Relaxed structures from a DFT study of these cases:
- the reaction HfH3* + Cl* + H2(g) → HfH4* + HCl(g) at a top Hf atom (originally bonded to 4 O and 3 Cl) on chlorinated monoclinic HfO2(-111), with 9.2 Cl per nm²
- the reaction HfH4* → Hf vacancy + HfH4(g) at a top Hf atom (originally bonded to 4 O and 3 Cl) on chlorinated monoclinic HfO2(-111), with 9.2 Cl per nm²
- the reaction Hf* + 4 Cl* → Hf vacancy + HfCl4(g) at a top Hf atom (originally bonded to 4 O and 3 Cl) on chlorinated monoclinic HfO2(-111), with 9.2 Cl per nm²
- the reaction Hf* + 4 Cl* + 4 H2(g) → Hf vacancy + HfH4(g) + 4 HCl(g) at a top Hf atom (originally bonded to 4 O and 3 Cl) on chlorinated monoclinic HfO2(-111), with 9.2 Cl per nm²
- a top Hf atom (originally bonded to 4 O and 3 Cl) carrying 3 H (the surface has 3 Cl fewer) on chlorinated monoclinic HfO2(-111), with 9.2 Cl per nm²
- a top Hf atom (originally bonded to 4 O and 3 Cl) carrying 4 H (the surface has 4 Cl fewer) on chlorinated monoclinic HfO2(-111), with 9.2 Cl per nm²

They can include metastable forms and reference structures, such as a clean host or a free molecule. Learned potentials proposed many of the starting structures, and made any amorphous part.

A slab (Cl20H4Hf36O60), relaxed in r2SCAN+rVV10 with the first 42 atoms held:
120
Lattice="11.8704 0 0 -4.9449 11.0328 0 0 0 30" pbc="T T F"
Cl 4.511 2.11 6
Cl -1.092 5.788 6.001
Cl 5.171 9.465 6
Cl -0.351 2.509 6.469
Cl 5.913 6.187 6.468
Cl 0.31 9.863 6.469
Cl 7.944 3.608 6.684
Cl 2.34 7.286 6.684
Cl -3.265 10.963 6.684
Cl 7.888 0.628 6.99
Cl 2.283 4.305 6.99
Cl -3.322 7.982 6.99
O 10.39 0.469 8.192
Hf 9.594 2.335 8.177
O 4.785 4.146 8.191
Hf 3.989 6.012 8.177
O -0.821 7.824 8.192
Hf -1.616 9.69 8.177
Hf 3.752 2.41 8.281
Hf -1.853 6.087 8.281
Hf 4.413 9.765 8.281
O 4.139 0.48 8.472
O -1.466 4.158 8.473
O 4.799 7.835 8.473
Hf 6.124 0.074 8.667
Hf 0.519 3.752 8.666
Hf 6.784 7.429 8.666
O 1.78 2.051 8.759
O 8.045 5.729 8.76
O 2.44 9.406 8.759
Hf 0.452 0.42 8.874
Hf 6.717 4.098 8.874
Hf 1.112 7.775 8.874
O 5.896 2.092 9.122
O 0.29 5.77 9.121
O 6.556 9.447 9.121
O -0.585 2.196 9.509
O 5.681 5.873 9.509
O 0.076 9.551 9.509
O 8.383 2.891 9.671
O 2.777 6.569 9.671
O -2.828 10.246 9.671
O 3.75 2.934 10.383
O -1.842 6.585 10.392
O 4.422 10.275 10.371
O 6.606 0.192 10.735
O 7.301 7.539 10.74
O 1.012 3.872 10.753
O 0.227 0.294 10.99
O 6.494 3.955 10.987
O 0.891 7.656 10.977
Hf 6.124 9.351 11.237
Hf 5.423 2.04 11.267
Hf -0.157 5.726 11.285
O 4.874 7.762 11.431
O 4.184 0.414 11.467
O -1.405 4.08 11.491
Hf -0.279 2.315 11.632
Hf 6.012 5.972 11.649
Hf 0.363 9.664 11.627
Hf 8.526 3.474 11.69
Hf 2.935 7.166 11.676
Hf -2.697 10.836 11.69
O 4.071 5.368 11.834
O -1.557 9.06 11.827
Hf 8.375 0.069 11.916
O 9.675 1.659 11.861
Hf 2.801 3.784 11.962
Hf -2.788 7.411 11.995
O 1.744 1.854 12.32
O 8.066 5.454 12.305
O 2.395 9.188 12.291
O 7.202 1.904 12.511
O 1.661 5.627 12.507
O -3.995 9.274 12.502
O 5.11 10.146 12.841
O 4.474 2.847 12.874
O -1.055 6.604 12.861
O 6.105 6.417 13.607
O -0.168 2.859 13.7
O 3.346 7.329 13.743
O 0.519 10.263 13.678
O 8.864 3.422 13.782
O -2.397 10.946 13.775
O 8.007 0.014 14.062
O 2.443 3.761 14.145
O -3.249 7.33 14.099
Hf 1.541 1.69 14.421
Hf 2.214 9.04 14.425
O 0.181 0.171 14.467
O 6.424 3.742 14.518
Hf 7.766 5.377 14.476
O 0.924 7.423 14.526
Hf 7.704 2 14.584
Hf 2.238 5.785 14.64
Hf -3.624 9.34 14.605
H 4.193 5.332 14.691
O -1.55 8.949 14.831
Hf 5.163 10.586 14.764
Hf 4.464 3.366 14.901
O -2.028 5.244 14.909
Hf -1.094 7.024 14.95
Hf -0.762 10.742 15.141
O 3.451 1.638 15.197
Hf -1.386 3.376 15.191
Hf 5.042 7.293 15.236
O 6.381 8.878 15.213
O 9.603 1.497 15.299
O 3.927 9.127 15.496
H 6.686 6.186 15.875
H 3.179 6.746 16
Cl 5.952 1.48 16.307
Cl 0.435 5.296 16.326
Cl 0.914 9.467 16.642
Cl 0.381 2.267 16.663
Cl 8.364 3.663 16.738
Cl -2.82 10.538 16.791
Cl 3.649 4.154 17.033
H 5.073 6.949 17.019
Cl -2.178 7.21 17.148

A slab (Cl20H4Hf36O60), relaxed in r2SCAN+rVV10 with the first 42 atoms held:
120
Lattice="11.8704 0 0 -4.9449 11.0328 0 0 0 30" pbc="T T F"
Cl 4.511 2.11 6
Cl -1.092 5.788 6.001
Cl 5.171 9.465 6
Cl -0.351 2.509 6.469
Cl 5.913 6.187 6.468
Cl 0.31 9.863 6.469
Cl 7.944 3.608 6.684
Cl 2.34 7.286 6.684
Cl -3.265 10.963 6.684
Cl 7.888 0.628 6.99
Cl 2.283 4.305 6.99
Cl -3.322 7.982 6.99
O 10.39 0.469 8.192
Hf 9.594 2.335 8.177
O 4.785 4.146 8.191
Hf 3.989 6.012 8.177
O -0.821 7.824 8.192
Hf -1.616 9.69 8.177
Hf 3.752 2.41 8.281
Hf -1.853 6.087 8.281
Hf 4.413 9.765 8.281
O 4.139 0.48 8.472
O -1.466 4.158 8.473
O 4.799 7.835 8.473
Hf 6.124 0.074 8.667
Hf 0.519 3.752 8.666
Hf 6.784 7.429 8.666
O 1.78 2.051 8.759
O 8.045 5.729 8.76
O 2.44 9.406 8.759
Hf 0.452 0.42 8.874
Hf 6.717 4.098 8.874
Hf 1.112 7.775 8.874
O 5.896 2.092 9.122
O 0.29 5.77 9.121
O 6.556 9.447 9.121
O -0.585 2.196 9.509
O 5.681 5.873 9.509
O 0.076 9.551 9.509
O 8.383 2.891 9.671
O 2.777 6.569 9.671
O -2.828 10.246 9.671
O 3.744 2.948 10.392
O -1.854 6.568 10.387
O 4.421 10.257 10.366
O 6.596 0.196 10.731
O 7.3 7.523 10.736
O 1.005 3.875 10.763
O 0.226 0.297 10.989
O 6.489 3.958 10.968
O 0.884 7.651 10.975
Hf 6.127 9.359 11.24
Hf 5.401 2.041 11.284
Hf -0.157 5.721 11.274
O 4.177 0.411 11.472
O -1.415 4.086 11.5
O 4.905 7.746 11.476
Hf -0.278 2.318 11.633
Hf 6.008 5.946 11.599
Hf 0.365 9.667 11.631
Hf 8.522 3.466 11.692
Hf 2.933 7.189 11.685
Hf -2.704 10.837 11.698
O 9.669 1.663 11.841
O -1.562 9.055 11.814
Hf 8.367 0.069 11.905
O 4.095 5.384 11.863
Hf 2.815 3.775 12.003
Hf -2.795 7.431 11.98
O 1.748 1.852 12.319
O 2.384 9.208 12.267
O 7.976 5.442 12.36
O 7.203 1.912 12.496
O 1.678 5.635 12.497
O -4.002 9.277 12.499
O -1.086 6.595 12.845
O 5.117 10.165 12.823
O 4.479 2.855 12.887
H 6.133 6.424 13.596
O -0.181 2.822 13.695
O 3.324 7.423 13.729
O 0.515 10.269 13.679
O 8.881 3.416 13.779
O -2.418 10.935 13.777
O 8.014 0.012 14.029
O 8.562 7.302 14.037
O 2.389 3.742 14.179
Hf 1.571 1.692 14.433
O 0.873 7.457 14.402
O 0.183 0.154 14.534
O 6.459 3.751 14.515
Hf 7.855 5.36 14.522
Hf 2.188 9.051 14.452
Hf 7.699 1.994 14.567
Hf 2.221 5.822 14.603
Hf -3.654 9.322 14.639
O 4.199 5.402 14.845
O -1.579 8.937 14.784
Hf 5.157 10.576 14.753
O -1.965 5.217 14.878
Hf -1.083 7.035 14.895
Hf 4.491 3.439 14.992
O 6.33 8.813 15.12
Hf -0.78 10.747 15.135
O 3.477 1.634 15.174
Hf -1.369 3.337 15.195
O 9.595 1.489 15.308
Hf 4.898 7.298 15.363
O 3.896 9.192 15.555
H 6.602 6.208 15.733
H 2.88 7.016 16.001
Cl 6.035 1.35 16.281
Cl 0.45 5.402 16.362
Cl 0.794 9.35 16.649
Cl 0.421 2.325 16.671
Cl 8.368 3.698 16.726
Cl -2.808 10.54 16.8
Cl -2.574 7.191 16.932
H 4.891 7.089 17.163
Cl 3.963 3.767 17.318

A slab (Cl20H4Hf36O60), relaxed in r2SCAN+rVV10 with the first 42 atoms held:
120
Lattice="11.8704 0 0 -4.9449 11.0328 0 0 0 30" pbc="T T F"
Cl 4.511 2.11 6
Cl -1.092 5.788 6.001
Cl 5.171 9.465 6
Cl -0.351 2.509 6.469
Cl 5.913 6.187 6.468
Cl 0.31 9.863 6.469
Cl 7.944 3.608 6.684
Cl 2.34 7.286 6.684
Cl -3.265 10.963 6.684
Cl 7.888 0.628 6.99
Cl 2.283 4.305 6.99
Cl -3.322 7.982 6.99
O 10.39 0.469 8.192
Hf 9.594 2.335 8.177
O 4.785 4.146 8.191
Hf 3.989 6.012 8.177
O -0.821 7.824 8.192
Hf -1.616 9.69 8.177
Hf 3.752 2.41 8.281
Hf -1.853 6.087 8.281
Hf 4.413 9.765 8.281
O 4.139 0.48 8.472
O -1.466 4.158 8.473
O 4.799 7.835 8.473
Hf 6.124 0.074 8.667
Hf 0.519 3.752 8.666
Hf 6.784 7.429 8.666
O 1.78 2.051 8.759
O 8.045 5.729 8.76
O 2.44 9.406 8.759
Hf 0.452 0.42 8.874
Hf 6.717 4.098 8.874
Hf 1.112 7.775 8.874
O 5.896 2.092 9.122
O 0.29 5.77 9.121
O 6.556 9.447 9.121
O -0.585 2.196 9.509
O 5.681 5.873 9.509
O 0.076 9.551 9.509
O 8.383 2.891 9.671
O 2.777 6.569 9.671
O -2.828 10.246 9.671
O 3.744 2.948 10.392
O -1.853 6.567 10.385
O 4.421 10.257 10.366
O 6.596 0.197 10.731
O 7.3 7.523 10.735
O 1.005 3.875 10.762
O 0.226 0.297 10.989
O 6.489 3.958 10.968
O 0.884 7.651 10.975
Hf 6.127 9.36 11.241
Hf 5.401 2.041 11.284
Hf -0.156 5.72 11.272
O 4.177 0.411 11.473
O -1.415 4.086 11.501
O 4.905 7.746 11.476
Hf -0.278 2.317 11.633
Hf 6.008 5.946 11.6
Hf 0.365 9.667 11.631
Hf 8.521 3.467 11.693
Hf 2.933 7.19 11.684
Hf -2.704 10.836 11.7
O 9.669 1.663 11.841
O -1.562 9.055 11.814
Hf 8.367 0.07 11.905
O 4.094 5.384 11.863
Hf 2.815 3.775 12.004
Hf -2.797 7.433 11.975
O 1.748 1.851 12.321
O 2.384 9.208 12.266
O 7.976 5.441 12.361
O 7.202 1.912 12.496
O 1.677 5.635 12.497
O -4.003 9.278 12.5
O -1.086 6.597 12.842
O 5.118 10.167 12.823
O 4.479 2.857 12.887
H 6.132 6.423 13.596
O -0.182 2.818 13.696
O 3.322 7.423 13.729
O 0.515 10.269 13.679
O 8.88 3.417 13.78
O -2.419 10.932 13.779
O 8.014 0.012 14.029
O 8.563 7.302 14.025
O 2.387 3.742 14.18
Hf 1.572 1.69 14.434
O 0.872 7.458 14.396
O 0.185 0.151 14.543
O 6.459 3.752 14.516
Hf 7.856 5.363 14.527
Hf 2.189 9.051 14.452
Hf 7.698 1.994 14.567
Hf 2.218 5.822 14.603
Hf -3.652 9.317 14.646
O 4.196 5.403 14.845
O -1.576 8.937 14.788
Hf 5.158 10.575 14.753
O -1.961 5.216 14.879
Hf -1.084 7.034 14.883
Hf 4.491 3.441 14.992
O 6.329 8.809 15.116
Hf -0.779 10.748 15.135
O 3.48 1.636 15.17
Hf -1.37 3.334 15.196
O 9.594 1.488 15.309
Hf 4.897 7.298 15.36
O 3.896 9.192 15.555
H 6.592 6.203 15.732
H 2.875 7.02 16
Cl 6.036 1.348 16.282
Cl 0.446 5.417 16.368
Cl 0.796 9.348 16.649
Cl 0.424 2.334 16.671
Cl 8.368 3.698 16.727
Cl -2.802 10.547 16.803
Cl -2.642 7.196 16.894
H 4.892 7.09 17.161
Cl 3.964 3.767 17.319

A slab (Cl20H4Hf36O60), relaxed in r2SCAN+rVV10 with the first 42 atoms held:
120
Lattice="11.8704 0 0 -4.9449 11.0328 0 0 0 30" pbc="T T F"
Cl 4.511 2.11 6
Cl -1.092 5.788 6.001
Cl 5.171 9.465 6
Cl -0.351 2.509 6.469
Cl 5.913 6.187 6.468
Cl 0.31 9.863 6.469
Cl 7.944 3.608 6.684
Cl 2.34 7.286 6.684
Cl -3.265 10.963 6.684
Cl 7.888 0.628 6.99
Cl 2.283 4.305 6.99
Cl -3.322 7.982 6.99
O 10.39 0.469 8.192
Hf 9.594 2.335 8.177
O 4.785 4.146 8.191
Hf 3.989 6.012 8.177
O -0.821 7.824 8.192
Hf -1.616 9.69 8.177
Hf 3.752 2.41 8.281
Hf -1.853 6.087 8.281
Hf 4.413 9.765 8.281
O 4.139 0.48 8.472
O -1.466 4.158 8.473
O 4.799 7.835 8.473
Hf 6.124 0.074 8.667
Hf 0.519 3.752 8.666
Hf 6.784 7.429 8.666
O 1.78 2.051 8.759
O 8.045 5.729 8.76
O 2.44 9.406 8.759
Hf 0.452 0.42 8.874
Hf 6.717 4.098 8.874
Hf 1.112 7.775 8.874
O 5.896 2.092 9.122
O 0.29 5.77 9.121
O 6.556 9.447 9.121
O -0.585 2.196 9.509
O 5.681 5.873 9.509
O 0.076 9.551 9.509
O 8.383 2.891 9.671
O 2.777 6.569 9.671
O -2.828 10.246 9.671
O 3.752 2.925 10.385
O -1.842 6.584 10.37
O 4.415 10.297 10.377
O 6.606 0.185 10.748
O 7.276 7.549 10.73
O 1.026 3.869 10.754
O 0.232 0.298 10.991
O 6.484 3.955 10.98
O 0.89 7.637 10.983
Hf -0.146 5.692 11.23
Hf 5.437 2.016 11.269
Hf 6.098 9.391 11.279
O 4.856 7.763 11.438
O 4.183 0.394 11.484
O -1.403 4.088 11.464
Hf -0.277 2.312 11.641
Hf 5.995 5.963 11.601
Hf 0.369 9.654 11.626
Hf 8.521 3.493 11.703
Hf 2.938 7.159 11.686
Hf -2.7 10.815 11.716
O -1.556 9.026 11.829
O 9.673 1.701 11.852
O 4.065 5.366 11.868
Hf -2.845 7.442 11.928
Hf 8.409 0.093 11.957
Hf 2.82 3.74 11.991
O 8.006 5.502 12.288
O 2.418 9.172 12.287
O 1.754 1.81 12.356
O 7.252 1.922 12.495
O 1.638 5.627 12.523
O -4 9.289 12.519
O 4.458 2.804 12.845
O -1.117 6.509 12.817
O 5.123 10.219 12.852
O 6.104 6.535 13.582
O 0.463 10.103 13.648
O -0.179 2.809 13.661
O 8.879 3.664 13.803
O 3.332 7.321 13.829
O -2.372 10.876 13.836
O -3.198 7.357 14.012
O 3.058 11.014 14.137
O 2.471 3.739 14.174
O 6.45 3.803 14.361
Hf 2.177 9.068 14.382
Hf 1.483 1.67 14.465
Hf 7.73 5.395 14.473
O 0.888 7.516 14.535
Hf 7.599 2.036 14.623
Hf 2.003 5.711 14.604
H 6.103 8.836 14.575
O 0.201 0.055 14.669
Hf -1.096 6.924 14.735
Hf -3.542 9.307 14.718
H 4.161 5.328 14.818
Hf 4.546 3.217 14.918
Hf 5.129 10.734 14.888
O 5.729 1.438 15.124
O 9.67 1.643 15.054
Hf -1.365 3.591 15.14
O 0.139 5.171 15.125
Hf 5.07 7.177 15.113
O -1.52 8.86 15.139
H 4.025 9.043 15.228
Hf -0.688 10.883 15.168
O 3.292 1.658 15.323
O -2.316 5.449 15.465
H 6.187 5.741 15.775
Cl 7.273 7.865 16.613
Cl 1.18 9.862 16.62
Cl 0.382 2.547 16.654
Cl 3.029 6.854 16.734
Cl 8.191 3.299 16.779
Cl -2.688 10.601 16.9
Cl 4.452 3.796 17.237
Cl 5.054 10.37 17.249

A slab (Cl20H4Hf36O60), relaxed in r2SCAN+rVV10 with the first 42 atoms held:
120
Lattice="11.8704 0 0 -4.9449 11.0328 0 0 0 30" pbc="T T F"
Cl 4.511 2.11 6
Cl -1.092 5.788 6.001
Cl 5.171 9.465 6
Cl -0.351 2.509 6.469
Cl 5.913 6.187 6.468
Cl 0.31 9.863 6.469
Cl 7.944 3.608 6.684
Cl 2.34 7.286 6.684
Cl -3.265 10.963 6.684
Cl 7.888 0.628 6.99
Cl 2.283 4.305 6.99
Cl -3.322 7.982 6.99
O 10.39 0.469 8.192
Hf 9.594 2.335 8.177
O 4.785 4.146 8.191
Hf 3.989 6.012 8.177
O -0.821 7.824 8.192
Hf -1.616 9.69 8.177
Hf 3.752 2.41 8.281
Hf -1.853 6.087 8.281
Hf 4.413 9.765 8.281
O 4.139 0.48 8.472
O -1.466 4.158 8.473
O 4.799 7.835 8.473
Hf 6.124 0.074 8.667
Hf 0.519 3.752 8.666
Hf 6.784 7.429 8.666
O 1.78 2.051 8.759
O 8.045 5.729 8.76
O 2.44 9.406 8.759
Hf 0.452 0.42 8.874
Hf 6.717 4.098 8.874
Hf 1.112 7.775 8.874
O 5.896 2.092 9.122
O 0.29 5.77 9.121
O 6.556 9.447 9.121
O -0.585 2.196 9.509
O 5.681 5.873 9.509
O 0.076 9.551 9.509
O 8.383 2.891 9.671
O 2.777 6.569 9.671
O -2.828 10.246 9.671
O 3.763 2.916 10.389
O -1.844 6.594 10.401
O 4.421 10.282 10.394
O 6.622 0.199 10.744
O 7.293 7.547 10.746
O 1.013 3.875 10.757
O 0.224 0.284 10.987
O 6.496 3.958 10.987
O 0.88 7.638 10.982
Hf 5.447 2.022 11.266
Hf -0.167 5.71 11.309
Hf 6.108 9.37 11.27
O 4.86 7.756 11.431
O 4.195 0.409 11.472
O -1.414 4.077 11.48
Hf -0.276 2.306 11.631
Hf 5.999 5.977 11.597
Hf 0.371 9.66 11.612
Hf 8.525 3.464 11.703
Hf 2.917 7.143 11.665
Hf -2.69 10.834 11.679
O 9.667 1.673 11.849
O 4.071 5.361 11.82
O -1.548 9.046 11.826
Hf 8.408 0.072 11.977
Hf 2.793 3.777 11.967
Hf -2.781 7.421 11.998
O 1.757 1.817 12.304
O 8.022 5.494 12.306
O 2.403 9.177 12.265
O 7.229 1.919 12.531
O 1.65 5.626 12.535
O -3.965 9.29 12.515
O 4.488 2.836 12.875
O -1.125 6.514 12.902
O 5.127 10.139 12.885
O -0.186 2.783 13.638
O 6.064 6.474 13.601
O 0.492 10.136 13.631
O 3.303 7.331 13.726
O 8.826 3.597 13.808
O -2.343 10.959 13.797
O 2.461 3.695 14.074
O -3.265 7.363 14.152
O 3.075 10.995 14.159
Hf 1.497 1.706 14.427
Hf 7.782 5.378 14.421
Hf 2.144 9.05 14.357
O 0.215 0.081 14.572
O 6.426 3.86 14.637
O 0.934 7.474 14.635
Hf -3.465 9.367 14.61
Hf 7.609 2.021 14.672
H 4.202 5.358 14.71
Hf 2.045 5.673 14.731
Hf 4.484 3.204 14.869
H 6.3 8.772 14.887
O -1.471 8.934 14.942
Hf 5.182 10.722 14.883
O 9.693 1.595 15.031
Hf -1.05 6.922 15.032
Hf 4.9 7.235 15.003
O 5.695 1.463 15.127
Hf -1.335 3.561 15.144
O 0.167 5.075 15.097
H 4.013 9.002 15.185
Hf -0.671 10.879 15.157
O 3.269 1.64 15.427
O -2.333 5.339 15.417
H 3.187 6.905 15.998
Cl 0.337 2.438 16.642
Cl 6.562 6.333 16.604
Cl 1.22 9.894 16.598
Cl 3.207 4.315 16.838
Cl 8.29 3.074 16.887
Cl -2.844 10.37 16.861
Cl 5.215 10.12 17.211
Cl -0.81 7.119 17.41
